Relaxed surfaces of RbBaTa2Nb3O9 (P4mm)

Miller indices refer to the conventional cell with roughly a = 5.9 Å, c = 12.3 Å. A slab's termination, or an adsorbate's site, needn't be the most stable one. Unless it was free, the lattice is the bulk crystal's, which may come from another functional.

A (001) slab (2 Ba, 6 Nb, 18 O, 2 Rb and 4 Ta atoms), relaxed in r2SCAN with the first 14 atoms held:
32
Lattice="5.8601 0 0 0 5.8601 0 0 0 26.2313" pbc="T T F"
Rb 2.93 2.93 6.578
O 2.93 0 6.843
O 0 2.93 6.843
Ba 0 0 6.895
Ta 2.93 0 8.742
Ta 0 2.93 8.742
O 1.459 1.459 8.76
O 4.401 1.459 8.76
O 1.459 4.401 8.76
O 4.401 4.401 8.76
Rb 0 0 10.827
O 2.93 0 10.761
O 0 2.93 10.761
Ba 2.93 2.93 10.785
O 1.487 1.487 12.793
O 4.373 1.487 12.793
O 1.487 4.373 12.793
O 4.373 4.373 12.793
Ta 2.93 0 12.852
Ta 0 2.93 12.852
O 0 0 14.885
Nb 1.465 1.465 14.946
Nb 4.395 1.465 14.946
O 2.93 2.93 14.901
Nb 1.465 4.395 14.946
Nb 4.395 4.395 14.946
Nb 2.93 0 16.917
Nb 0 2.93 16.917
O 1.465 1.465 17.007
O 4.395 1.465 17.007
O 1.465 4.395 17.007
O 4.395 4.395 17.007

A (001) slab with H added as an adsorbate (4 Ba, 1 H, 12 Nb, 36 O, 4 Rb and 8 Ta atoms), relaxed in r2SCAN with the first 28 atoms held:
65
Lattice="5.8601 5.8601 0 -5.8601 5.8601 0 0 0 26.2313" pbc="T T F"
Rb -2.93 2.93 6.578
Rb 2.93 2.93 6.578
O 0 2.93 6.843
O -2.93 5.86 6.843
O 2.93 5.86 6.843
O 0 8.79 6.843
Ba 0 0 6.895
Ba 0 5.86 6.895
Ta 0 2.93 8.742
Ta -2.93 5.86 8.742
Ta 2.93 5.86 8.742
Ta 0 8.79 8.742
O -1.459 1.459 8.76
O 1.459 1.459 8.76
O -4.401 4.401 8.76
O -1.459 4.401 8.76
O 1.459 4.401 8.76
O 4.401 4.401 8.76
O -1.459 7.319 8.76
O 1.459 7.319 8.76
Rb 0 0 10.827
Ba -2.93 2.93 10.785
O 0 2.93 10.761
Ba 2.93 2.93 10.785
O -2.93 5.86 10.761
Rb 0 5.86 10.827
O 2.93 5.86 10.761
O 0 8.79 10.761
O -1.487 1.487 12.783
O 1.487 1.487 12.783
O -4.374 4.374 12.795
O -1.487 4.373 12.783
O 1.487 4.373 12.783
O 4.374 4.374 12.795
O -1.486 7.347 12.795
O 1.486 7.347 12.795
Ta 0 2.93 12.856
Ta -2.93 5.86 12.853
Ta 2.93 5.86 12.853
Ta 0 8.79 12.852
O 0 0 14.879
O -2.929 2.93 14.895
O 2.929 2.93 14.895
Nb -1.468 4.4 14.933
Nb 1.468 4.4 14.933
O 0 5.86 14.879
Nb -4.392 7.32 14.933
Nb 4.392 7.32 14.933
Nb -4.394 4.397 14.957
Nb 4.394 4.397 14.957
Nb -1.467 7.324 14.957
Nb 1.467 7.324 14.957
Nb -2.93 5.86 16.938
Nb 2.93 5.86 16.938
Nb 0 8.79 16.932
Nb 0 2.93 17.04
O -4.396 4.395 17.01
O -1.47 4.401 16.995
O 1.47 4.401 16.995
O 4.396 4.395 17.01
O -4.39 7.319 16.995
O -1.464 7.325 17.01
O 1.464 7.325 17.01
O 4.39 7.319 16.995
H 0 2.93 18.844

A (001) slab with H added as an adsorbate (4 Ba, 1 H, 12 Nb, 36 O, 4 Rb and 8 Ta atoms), relaxed in r2SCAN with the first 36 atoms held:
65
Lattice="5.8601 5.8601 0 -5.8601 5.8601 0 0 0 26.2313" pbc="T T F"
O -1.465 1.465 6.716
O 1.465 1.465 6.716
O -4.395 4.395 6.716
O -1.465 4.395 6.716
O 1.465 4.395 6.716
O 4.395 4.395 6.716
O -1.465 7.325 6.716
O 1.465 7.325 6.716
Nb 0 2.93 6.806
Nb -2.93 5.86 6.806
Nb 2.93 5.86 6.806
Nb 0 8.79 6.806
O 0 0 8.835
Nb -1.465 1.465 8.777
Nb 1.465 1.465 8.777
O -2.93 2.93 8.82
O 2.93 2.93 8.82
Nb -4.395 4.395 8.777
Nb -1.465 4.395 8.777
Nb 1.465 4.395 8.777
Nb 4.395 4.395 8.777
O 0 5.86 8.835
Nb -1.465 7.325 8.777
Nb 1.465 7.325 8.777
O -1.486 1.486 10.932
O 1.486 1.486 10.932
Ta 0 2.93 10.859
O -4.374 4.374 10.932
O -1.486 4.374 10.932
O 1.486 4.374 10.932
O 4.374 4.374 10.932
Ta -2.93 5.86 10.859
Ta 2.93 5.86 10.859
O -1.486 7.346 10.932
O 1.486 7.346 10.932
Ta 0 8.79 10.859
O 0.043 2.934 12.925
Ba 2.874 2.913 12.948
O -2.914 5.868 12.925
Rb -0.03 5.858 12.903
O 2.926 5.874 12.924
Rb 5.842 5.865 12.887
O 0.05 8.777 12.914
Ba 2.886 8.792 12.948
O -1.455 10.223 14.836
O -1.438 1.486 14.893
O -4.383 4.428 14.924
O -1.465 4.36 14.901
O -1.446 7.348 14.936
Ta -0.146 2.94 14.994
O 1.476 4.417 14.96
Ta -3.045 5.843 14.998
Ta 2.795 5.85 14.968
O -4.376 7.286 14.957
O 1.472 7.296 14.994
Ta -0.135 8.785 14.97
O 3.133 5.812 16.796
O -0.035 8.931 16.818
O 0.001 2.902 16.852
O -2.867 5.846 16.856
Ba 5.76 5.844 16.894
Ba -0.09 5.885 17.108
Rb 2.863 2.947 17.299
Rb 2.709 8.612 17.534
H 0.959 6.766 19.163

A (001) slab with S added as an adsorbate (4 Ba, 12 Nb, 36 O, 4 Rb, 1 S and 8 Ta atoms), relaxed in r2SCAN with the first 28 atoms held:
65
Lattice="5.8601 5.8601 0 -5.8601 5.8601 0 0 0 26.2313" pbc="T T F"
Rb -2.93 2.93 6.578
Rb 2.93 2.93 6.578
O 0 2.93 6.843
O -2.93 5.86 6.843
O 2.93 5.86 6.843
O 0 8.79 6.843
Ba 0 0 6.895
Ba 0 5.86 6.895
Ta 0 2.93 8.742
Ta -2.93 5.86 8.742
Ta 2.93 5.86 8.742
Ta 0 8.79 8.742
O -1.459 1.459 8.76
O 1.459 1.459 8.76
O -4.401 4.401 8.76
O -1.459 4.401 8.76
O 1.459 4.401 8.76
O 4.401 4.401 8.76
O -1.459 7.319 8.76
O 1.459 7.319 8.76
Rb 0 0 10.827
Ba -2.93 2.93 10.785
O 0 2.93 10.761
Ba 2.93 2.93 10.785
O -2.93 5.86 10.761
Rb 0 5.86 10.827
O 2.93 5.86 10.761
O 0 8.79 10.761
O -1.489 4.375 12.8
O 1.487 4.375 12.8
O -4.373 7.344 12.801
O 4.372 7.344 12.8
O -1.482 7.354 12.771
O 1.481 7.353 12.771
Ta 0 8.789 12.843
O -1.482 10.225 12.771
O 1.481 10.226 12.771
Ta 0 2.929 12.872
Ta -2.93 5.859 12.86
Ta 2.929 5.859 12.86
Nb -4.388 4.405 14.924
Nb 4.386 4.405 14.924
O -0.001 5.864 14.901
Nb -1.474 7.314 14.924
Nb 1.472 7.314 14.924
O -2.923 8.789 14.916
O 2.922 8.789 14.916
O -0.001 11.714 14.901
Nb -1.485 4.413 14.958
Nb 1.484 4.413 14.958
Nb -4.376 7.306 14.958
Nb 4.375 7.306 14.958
Nb -0.001 2.929 16.924
Nb -2.931 5.859 16.939
Nb 2.93 5.859 16.939
O -1.47 4.4 17.015
O 1.469 4.4 17.015
O -4.391 7.319 17.015
O 4.39 7.319 17.015
O -1.437 7.352 16.972
O 1.436 7.352 16.972
O -1.437 10.226 16.972
O 1.436 10.226 16.972
Nb -0.001 8.788 17.452
S 0 8.79 19.622

A (001) slab (4 Ba, 12 Nb, 36 O, 4 Rb and 8 Ta atoms), relaxed in r2SCAN with the first 28 atoms held:
64
Lattice="5.8601 5.8601 0 -5.8601 5.8601 0 0 0 26.2313" pbc="T T F"
Rb -2.93 2.93 6.578
Rb 2.93 2.93 6.578
O 0 2.93 6.843
O -2.93 5.86 6.843
O 2.93 5.86 6.843
O 0 8.79 6.843
Ba 0 0 6.895
Ba 0 5.86 6.895
Ta 0 2.93 8.742
Ta -2.93 5.86 8.742
Ta 2.93 5.86 8.742
Ta 0 8.79 8.742
O -1.459 1.459 8.76
O 1.459 1.459 8.76
O -4.401 4.401 8.76
O -1.459 4.401 8.76
O 1.459 4.401 8.76
O 4.401 4.401 8.76
O -1.459 7.319 8.76
O 1.459 7.319 8.76
Rb 0 0 10.827
Ba -2.93 2.93 10.785
O 0 2.93 10.761
Ba 2.93 2.93 10.785
O -2.93 5.86 10.761
Rb 0 5.86 10.827
O 2.93 5.86 10.761
O 0 8.79 10.761
O -1.487 1.487 12.79
O 1.486 1.487 12.79
O -4.374 4.374 12.79
O -1.487 4.374 12.79
O 1.486 4.374 12.79
O 4.373 4.374 12.79
O -1.487 7.347 12.79
O 1.486 7.347 12.79
Ta 0 2.93 12.852
Ta -2.93 5.86 12.852
Ta 2.929 5.86 12.852
Ta 0 8.79 12.852
O -0.001 0 14.883
Nb -1.465 1.465 14.944
Nb 1.464 1.465 14.944
O -2.931 2.93 14.897
O 2.93 2.93 14.897
Nb -4.396 4.395 14.944
Nb -1.466 4.396 14.944
Nb 1.465 4.396 14.944
Nb 4.395 4.395 14.944
O -0.001 5.859 14.884
Nb -1.465 7.325 14.944
Nb 1.463 7.325 14.944
Nb -0.001 2.93 16.912
Nb -2.931 5.86 16.913
Nb 2.93 5.859 16.913
Nb -0.001 8.789 16.913
O -1.466 1.466 17.006
O 1.465 1.466 17.006
O -4.397 4.396 17.006
O -1.466 4.395 17.006
O 1.465 4.395 17.006
O 4.396 4.396 17.006
O -1.465 7.325 17.007
O 1.463 7.324 17.006
